Relaxed crystal structures

CdSe (Pm-3n), relaxed in r2SCAN:
{"group": "Pm-3n", "cell": {"a": 7.547}, "sites": [["Cd", "6c", 0.25, 0, 0.5], ["Se", "6d", 0.25, 0.5, 0]]}

Cd4Se3S (P63mc), relaxed in r2SCAN:
{"group": "P6_3mc", "cell": {"a": 8.592, "c": 6.999}, "sites": [["Cd", "2b", "1/3", "2/3", 0.01], ["Cd", "6c", 0.1709, 0.8291, 0.4937], ["S", "2b", "1/3", "2/3", 0.3747], ["Se", "6c", 0.8325, 0.1675, 0.3735]]}
